Relaxed point defects in Y6Pd16Al7 (Fm-3m)

Each is one defect in a periodic cell, named by the atoms that it adds and removes. Nearby atoms may have rearranged, and its site needn't be the most stable one. Unless it was free, the lattice is the bulk crystal's, which may come from another functional.

One interstitial H atom (Al14HPd32Y12), relaxed in r2SCAN with the lattice free:
59
Lattice="-6.3055 0 6.3055 6.3055 0 6.3055 0 12.6034 0" pbc="T T T"
Pd -1.486 4.811 1.485
Pd -1.486 7.816 1.485
Pd -2.079 2.101 2.079
Pd -2.079 10.526 2.079
Y 0.013 0.012 2.613
Al -3.14 0.012 3.139
Al 0.013 3.149 3.132
Al -3.14 6.313 3.139
Al 0.013 9.478 3.132
Y 0.013 6.313 3.611
Pd -4.2 2.101 4.199
Pd -2.075 4.218 4.204
Pd 2.101 4.218 4.204
Pd -2.075 8.409 4.204
Pd 2.101 8.409 4.204
Pd -4.2 10.526 4.199
Pd -1.487 1.499 4.791
Pd 1.514 1.499 4.791
Pd -4.793 4.811 4.792
Pd -4.793 7.816 4.792
Pd -1.487 11.128 4.791
Pd 1.514 11.128 4.791
H -6.292 0.012 6.291
Y -3.665 0.012 6.291
Al 0.013 0.012 6.291
Y 3.691 0.012 6.291
Y -6.292 2.636 6.291
Al -3.146 3.149 6.291
Al 3.173 3.149 6.291
Y 0.013 3.632 6.291
Al -6.292 6.313 6.291
Y -2.668 6.313 6.291
Y 2.694 6.313 6.291
Y 0.013 8.995 6.291
Al -3.146 9.478 6.291
Al 3.173 9.478 6.291
Y -6.292 9.991 6.291
Pd -1.487 1.499 7.792
Pd 1.514 1.499 7.792
Pd -4.793 4.811 7.79
Pd -4.793 7.816 7.79
Pd -1.487 11.128 7.792
Pd 1.514 11.128 7.792
Pd -4.2 2.101 8.384
Pd -2.075 4.218 8.379
Pd 2.101 4.218 8.379
Pd -2.075 8.409 8.379
Pd 2.101 8.409 8.379
Pd -4.2 10.526 8.384
Y 0.013 6.313 8.972
Al -3.14 0.012 9.444
Al -3.14 6.313 9.444
Al 0.013 3.149 9.451
Al 0.013 9.478 9.451
Y 0.013 0.012 9.969
Pd -2.079 2.101 10.504
Pd -2.079 10.526 10.504
Pd -1.486 4.811 11.098
Pd -1.486 7.816 11.098
